Relaxed structures from a DFT study of the aqueous equilibrium [Ce(OH)3(H2O)4]⁺ ⇌ [Ce(OH)4(H2O)2] + H2O + H⁺

They can include metastable forms and fragments. Learned potentials proposed many of the starting structures.

A dissolved species with 12 outer waters (1 Ce, 34 H and 19 O atoms, singlet), relaxed in B3LYP-D4 in a continuum of water:
54
pbc="F F F"
Ce -0.277 -0.357 0.049
O -0.876 -2.41 -0.516
O -0.616 2.181 0.3
O 2.108 0.806 0.37
O 1.912 -1.696 -0.664
O -0.048 0.362 -2.049
O 0.146 -0.816 2.203
O -2.414 -0.115 0.46
H -0.613 -1.046 2.763
H -2.958 0.372 -0.178
H -0.211 -3.019 -0.869
H -0.461 2.477 1.234
H 0.424 -0.287 -2.614
H 1.819 -1.814 -1.641
H 2.101 1.615 -0.178
H 2.506 -0.935 -0.54
H 2.142 1.077 1.319
H 0.051 2.632 -0.256
O -2.612 1.138 2.941
H -2.553 0.701 2.058
H -1.811 1.698 2.989
O 3.97 -0.843 3.463
H 3.44 -1.494 2.937
H 4.737 -0.637 2.907
O 1.9 1.006 3.099
H 1.22 0.311 2.887
H 2.7 0.489 3.349
O 2.256 -2.534 2.119
H 2.374 -2.536 1.152
H 1.448 -1.97 2.231
O 1.332 -1.776 -3.325
H 1.979 -1.726 -4.044
H 0.608 -2.379 -3.642
O 1.352 2.618 -1.614
H 1.546 3.193 -2.368
H 0.87 1.821 -1.967
O -2.521 0.575 -3.089
H -2.466 1.127 -3.883
H -1.593 0.541 -2.725
O -0.72 -3.363 -4.061
H -0.716 -3.629 -4.993
H -1.583 -2.883 -3.928
O -0.264 2.764 2.918
H -0.225 3.692 3.248
H 0.582 2.337 3.164
O -3.067 -2.094 -3.586
H -3.276 -2.451 -2.689
H -2.89 -1.133 -3.44
O -3.366 -3.15 -1.05
H -2.43 -2.89 -0.803
H -3.932 -2.617 -0.471
O -0.206 5.363 3.852
H -1.097 5.743 3.905
H 0.279 5.963 3.263

A dissolved species with 12 outer waters (1 Ce, 34 H and 19 O atoms, singlet), relaxed in B3LYP-D4 in a continuum of water:
54
pbc="F F F"
Ce -0.314 0.253 0.051
O -1.016 -1.83 0.205
O -0.307 2.623 1.054
O 1.967 1.438 -0.628
O 1.644 -1.287 -0.834
O -0.607 0.575 -2.118
O 0.794 0.019 2.039
O -2.389 0.684 0.469
H 1.345 -0.786 2.066
H -2.8 1.478 0.064
H -0.408 -2.588 0.209
H -0.575 3.378 0.476
H -0.765 -0.242 -2.64
H 1.41 -2.059 -1.408
H 1.818 1.967 -1.444
H 2.25 -0.717 -1.332
H 2.282 2.039 0.069
H 0.588 2.816 1.404
O -1.003 -0.371 3.991
H -0.306 -0.204 3.292
H -0.513 -0.676 4.768
O 2.244 2.261 2.078
H 1.784 1.379 2.192
H 2.524 2.545 2.96
O 2.345 -2.443 1.54
H 2.28 -2.005 0.657
H 3.291 -2.572 1.701
O -0.038 4.862 -2.949
H 0.385 3.969 -3.041
H 0.7 5.491 -2.936
O -1.255 4.612 -0.554
H -0.796 4.767 -1.424
H -1.376 5.486 -0.155
O -1.047 -1.93 -3.406
H -0.823 -2.001 -4.345
H -0.436 -2.553 -2.952
O -2.341 -2.326 2.492
H -1.916 -1.697 3.119
H -1.911 -2.105 1.62
O -1.306 -4.84 2.435
H -1.689 -3.931 2.562
H -0.907 -5.068 3.288
O 0.658 -4.431 0.531
H 1.302 -3.846 0.987
H -0.049 -4.613 1.196
O 0.774 -3.558 -2.044
H 1.38 -4.122 -2.547
H 0.657 -3.996 -1.162
O 1.04 2.382 -3.038
H 1.488 2.084 -3.843
H 0.374 1.659 -2.799
O -3.474 2.99 -0.822
H -4.221 3.402 -0.364
H -2.733 3.634 -0.731

A dissolved species with 12 outer waters (1 Ce, 34 H and 19 O atoms, singlet), relaxed in B3LYP-D4 in a continuum of water:
54
pbc="F F F"
Ce -0.931 0.143 0.303
O -1.342 -2.034 0.057
O -1.615 2.633 0.517
O 1.203 1.586 0.92
O 1.352 -1.109 0.753
O -0.169 0.713 -1.713
O -1.495 0.098 2.421
O -3.029 0.248 -0.429
H -2.454 -0.062 2.529
H -3.321 1.124 -0.721
H -1.002 -2.62 0.75
H -1.485 2.978 1.438
H -0.604 0.282 -2.483
H 1.696 -1.63 -0.015
H 1.195 2.347 0.307
H 1.9 -0.305 0.796
H 1.232 1.958 1.837
H -0.977 3.118 -0.048
O -1.287 3.47 3.087
H -1.26 4.432 3.2
H -0.38 3.155 3.319
O 0.395 -1.593 3.383
H -0.389 -1.035 3.138
H 0.889 -1.62 2.539
O 2.279 0.193 -2.598
H 2.922 0.861 -2.317
H 1.4 0.455 -2.191
O 1.577 0.252 4.985
H 1.201 -0.471 4.413
H 2.511 0.023 5.105
O 1.407 -0.304 -5.161
H 1.823 -0.044 -4.306
H 1.409 0.502 -5.699
O -0.97 -5.608 -2.608
H -0.741 -4.656 -2.458
H -0.554 -6.078 -1.87
O -4.354 -0.381 1.877
H -4.926 0.365 2.11
H -3.949 -0.131 1.003
O 2.23 -2.295 -1.547
H 3.048 -2.809 -1.607
H 2.41 -1.424 -1.986
O -1.073 -0.824 -3.914
H -0.26 -0.656 -4.441
H -0.857 -1.628 -3.383
O -0.386 -2.953 -2.255
H -0.783 -2.63 -1.393
H 0.579 -2.827 -2.116
O 1.237 2.472 3.493
H 1.39 1.678 4.076
H 1.933 3.107 3.72
O 0.463 3.272 -1.23
H 0.681 3.868 -1.96
H 0.233 2.392 -1.631
